Relaxed surfaces of CuScZn2S4 (I-42m)

Miller indices refer to the conventional cell with roughly a = 5.5 Å, c = 10.9 Å. A slab's termination, or an adsorbate's site, needn't be the most stable one. Unless it was free, the lattice is the bulk crystal's, which may come from another functional.

A (101) slab (4 Cu, 16 S, 4 Sc and 8 Zn atoms), relaxed in r2SCAN:
32
Lattice="5.3866 0 0 0 12.3948 0 0 0 24.6027" pbc="T T F"
S 1.336 4.475 7.89
S 4.072 10.518 7.862
Cu 0.038 12.054 8.399
Zn 2.429 3.038 9.073
S 3.906 7 9.125
Zn 5.083 8.894 9.103
S 1.489 0.898 9.331
Sc 0.028 5.166 9.724
Sc 2.759 11.238 9.805
S 1.394 9.332 10.537
S 4.102 3.197 10.573
Zn 0.021 1.356 11.147
Zn 2.772 7.456 11.091
S 1.409 5.693 11.741
S 4.15 11.887 11.73
Cu 2.729 3.886 12.32
Cu 0.035 10.025 12.283
S 1.456 2.023 12.873
S 4.102 8.217 12.862
Zn 2.715 0.16 13.456
Zn 0.079 6.455 13.512
S 1.409 10.713 14.03
S 4.087 4.579 14.065
Sc 0.066 2.673 14.798
Sc 2.722 8.745 14.878
S 4.182 0.618 15.272
Zn 2.389 5.016 15.5
S 1.213 6.91 15.478
Zn 5.122 10.872 15.53
Cu 2.731 1.856 16.204
S 1.378 3.393 16.74
S 4.03 9.435 16.712

A (101) slab with CO added as an adsorbate (1 C, 8 Cu, 1 O, 32 S, 8 Sc and 16 Zn atoms), relaxed in r2SCAN with the first 34 atoms held:
66
Lattice="10.7733 0 0 0 12.3948 0 0 0 24.6027" pbc="T T F"
S 1.336 4.475 6.64
S 6.723 4.475 6.64
S 4.072 10.518 6.612
S 9.458 10.518 6.612
Cu 0.038 12.054 7.149
Cu 5.424 12.054 7.149
Zn 2.429 3.038 7.823
Zn 7.816 3.038 7.823
S 3.906 7 7.875
S 9.293 7 7.875
Zn 5.083 8.894 7.853
Zn 10.469 8.894 7.853
S 1.489 0.898 8.081
S 6.876 0.898 8.081
Sc 0.028 5.166 8.474
Sc 5.415 5.166 8.474
Sc 2.759 11.238 8.555
Sc 8.146 11.238 8.555
S 4.102 3.197 9.323
S 9.489 3.197 9.323
S 1.394 9.332 9.287
S 6.78 9.332 9.287
Zn 2.772 7.456 9.841
Zn 8.159 7.456 9.841
Zn 0.021 1.356 9.897
Zn 5.408 1.356 9.897
S 1.409 5.693 10.491
S 6.795 5.693 10.491
S 4.15 11.887 10.48
S 9.536 11.887 10.48
Cu 0.035 10.025 11.033
Cu 5.422 10.025 11.033
Cu 2.729 3.886 11.07
Cu 8.115 3.886 11.07
S 1.451 2.027 11.612
S 6.841 2.019 11.629
S 4.103 8.216 11.613
S 9.487 8.214 11.622
Zn 2.707 0.173 12.201
Zn 8.099 0.152 12.204
Zn 0.085 6.453 12.274
Zn 5.471 6.459 12.26
S 4.127 4.556 12.785
S 9.459 4.591 12.822
S 1.422 10.701 12.768
S 6.782 10.727 12.788
Sc 0.052 2.673 13.526
Sc 5.452 2.654 13.557
Sc 2.728 8.733 13.637
Sc 8.087 8.751 13.627
S 9.576 0.609 14.023
S 4.056 0.7 14.074
Zn 2.419 4.937 14.214
S 1.263 6.85 14.229
S 6.583 6.914 14.238
Zn 10.505 10.857 14.244
Zn 5.058 11.003 14.227
Zn 7.762 5.02 14.261
Cu 8.123 1.846 14.955
S 1.485 3.241 15.389
S 9.432 9.419 15.445
S 4.021 9.526 15.438
Cu 2.426 1.228 15.536
S 6.767 3.379 15.498
C 1.916 0.03 16.814
O 1.59 11.733 17.648

A (101) slab (8 Cu, 32 S, 8 Sc and 16 Zn atoms), relaxed in r2SCAN with the first 34 atoms held:
64
Lattice="10.7733 0 0 0 12.3948 0 0 0 24.6027" pbc="T T F"
S 1.336 4.475 6.64
S 6.723 4.475 6.64
S 4.072 10.518 6.612
S 9.458 10.518 6.612
Cu 0.038 12.054 7.149
Cu 5.424 12.054 7.149
Zn 2.429 3.038 7.823
Zn 7.816 3.038 7.823
S 3.906 7 7.875
S 9.293 7 7.875
Zn 5.083 8.894 7.853
Zn 10.469 8.894 7.853
S 1.489 0.898 8.081
S 6.876 0.898 8.081
Sc 0.028 5.166 8.474
Sc 5.415 5.166 8.474
Sc 2.759 11.238 8.555
Sc 8.146 11.238 8.555
S 4.102 3.197 9.323
S 9.489 3.197 9.323
S 1.394 9.332 9.287
S 6.78 9.332 9.287
Zn 2.772 7.456 9.841
Zn 8.159 7.456 9.841
Zn 0.021 1.356 9.897
Zn 5.408 1.356 9.897
S 1.409 5.693 10.491
S 6.795 5.693 10.491
S 4.15 11.887 10.48
S 9.536 11.887 10.48
Cu 0.035 10.025 11.033
Cu 5.422 10.025 11.033
Cu 2.729 3.886 11.07
Cu 8.115 3.886 11.07
S 1.456 2.025 11.624
S 6.842 2.024 11.625
S 4.102 8.216 11.611
S 9.491 8.214 11.61
Zn 2.715 0.161 12.208
Zn 8.102 0.161 12.208
Zn 0.08 6.451 12.263
Zn 5.467 6.456 12.262
S 4.087 4.58 12.815
S 9.472 4.578 12.818
S 1.408 10.716 12.781
S 6.796 10.714 12.779
Sc 0.068 2.675 13.551
Sc 5.455 2.677 13.55
Sc 2.72 8.748 13.627
Sc 8.111 8.748 13.626
S 4.182 0.621 14.022
S 9.566 0.623 14.025
S 1.215 6.91 14.227
S 6.601 6.915 14.226
Zn 2.391 5.015 14.255
Zn 7.776 5.019 14.256
Zn 5.122 10.878 14.278
Zn 10.51 10.881 14.286
Cu 2.733 1.857 14.963
Cu 8.117 1.862 14.96
S 1.377 3.392 15.496
S 6.761 3.397 15.496
S 4.027 9.441 15.46
S 9.413 9.442 15.463

A (101) slab (8 Cu, 32 S, 8 Sc and 16 Zn atoms), relaxed in HSE06+D4 with the first 34 atoms held:
64
Lattice="10.7733 0 0 0 12.3948 0 0 0 24.6027" pbc="T T F"
S 1.336 4.475 6.64
S 6.723 4.475 6.64
S 4.072 10.518 6.612
S 9.458 10.518 6.612
Cu 0.038 12.054 7.149
Cu 5.424 12.054 7.149
Zn 2.429 3.038 7.823
Zn 7.816 3.038 7.823
S 3.906 7 7.875
S 9.293 7 7.875
Zn 5.083 8.894 7.853
Zn 10.469 8.894 7.853
S 1.489 0.898 8.081
S 6.876 0.898 8.081
Sc 0.028 5.166 8.474
Sc 5.415 5.166 8.474
Sc 2.759 11.238 8.555
Sc 8.146 11.238 8.555
S 4.102 3.197 9.323
S 9.489 3.197 9.323
S 1.394 9.332 9.287
S 6.78 9.332 9.287
Zn 2.772 7.456 9.841
Zn 8.159 7.456 9.841
Zn 0.021 1.356 9.897
Zn 5.408 1.356 9.897
S 1.409 5.693 10.491
S 6.795 5.693 10.491
S 4.15 11.887 10.48
S 9.536 11.887 10.48
Cu 0.035 10.025 11.033
Cu 5.422 10.025 11.033
Cu 2.729 3.886 11.07
Cu 8.115 3.886 11.07
S 1.453 2.016 11.619
S 6.839 2.016 11.619
S 4.095 8.211 11.604
S 9.481 8.211 11.604
Zn 2.716 0.16 12.196
Zn 8.103 0.16 12.196
Zn 0.074 6.454 12.249
Zn 5.461 6.454 12.249
S 4.089 4.586 12.828
S 9.475 4.586 12.828
S 1.432 10.713 12.776
S 6.818 10.713 12.776
Sc 0.064 2.683 13.513
Sc 5.451 2.683 13.513
Sc 2.728 8.749 13.604
Sc 8.115 8.749 13.604
S 4.197 0.637 13.992
S 9.584 0.637 13.992
S 1.209 6.938 14.21
S 6.596 6.938 14.21
Zn 2.386 5.039 14.261
Zn 7.772 5.039 14.261
Zn 5.135 10.899 14.268
Zn 10.521 10.899 14.268
Cu 2.723 1.83 14.98
Cu 8.11 1.83 14.98
S 4.029 9.436 15.426
S 9.416 9.436 15.426
S 1.344 3.388 15.453
S 6.731 3.388 15.453

A (101) slab with CO added as an adsorbate (1 C, 8 Cu, 1 O, 32 S, 8 Sc and 16 Zn atoms), relaxed in HSE06+D4 with the first 34 atoms held:
66
Lattice="10.7733 0 0 0 12.3948 0 0 0 24.6027" pbc="T T F"
S 1.336 4.475 6.64
S 6.723 4.475 6.64
S 4.072 10.518 6.612
S 9.458 10.518 6.612
Cu 0.038 12.054 7.149
Cu 5.424 12.054 7.149
Zn 2.429 3.038 7.823
Zn 7.816 3.038 7.823
S 3.906 7 7.875
S 9.293 7 7.875
Zn 5.083 8.894 7.853
Zn 10.469 8.894 7.853
S 1.489 0.898 8.081
S 6.876 0.898 8.081
Sc 0.028 5.166 8.474
Sc 5.415 5.166 8.474
Sc 2.759 11.238 8.555
Sc 8.146 11.238 8.555
S 4.102 3.197 9.323
S 9.489 3.197 9.323
S 1.394 9.332 9.287
S 6.78 9.332 9.287
Zn 2.772 7.456 9.841
Zn 8.159 7.456 9.841
Zn 0.021 1.356 9.897
Zn 5.408 1.356 9.897
S 1.409 5.693 10.491
S 6.795 5.693 10.491
S 4.15 11.887 10.48
S 9.536 11.887 10.48
Cu 0.035 10.025 11.033
Cu 5.422 10.025 11.033
Cu 2.729 3.886 11.07
Cu 8.115 3.886 11.07
S 1.45 2.018 11.604
S 6.833 2.015 11.628
S 4.09 8.218 11.608
S 9.476 8.212 11.617
Zn 2.706 0.17 12.188
Zn 8.097 0.158 12.188
Zn 5.464 6.467 12.242
Zn 0.079 6.457 12.26
S 4.124 4.576 12.789
S 9.464 4.596 12.831
S 1.442 10.698 12.764
S 6.808 10.723 12.779
Sc 0.049 2.676 13.486
Sc 5.426 2.664 13.518
Sc 2.729 8.735 13.619
Sc 8.082 8.743 13.605
S 9.585 0.621 13.993
S 4.078 0.7 14.036
Zn 2.414 4.967 14.218
S 1.251 6.88 14.216
S 6.57 6.933 14.223
Zn 10.494 10.864 14.204
Zn 5.078 11.004 14.209
Zn 7.751 5.035 14.254
Cu 8.104 1.824 14.961
S 1.448 3.249 15.347
S 6.722 3.374 15.449
S 9.43 9.406 15.404
S 4.021 9.519 15.408
Cu 2.42 1.235 15.476
C 1.858 12.345 16.705
O 1.482 11.608 17.462
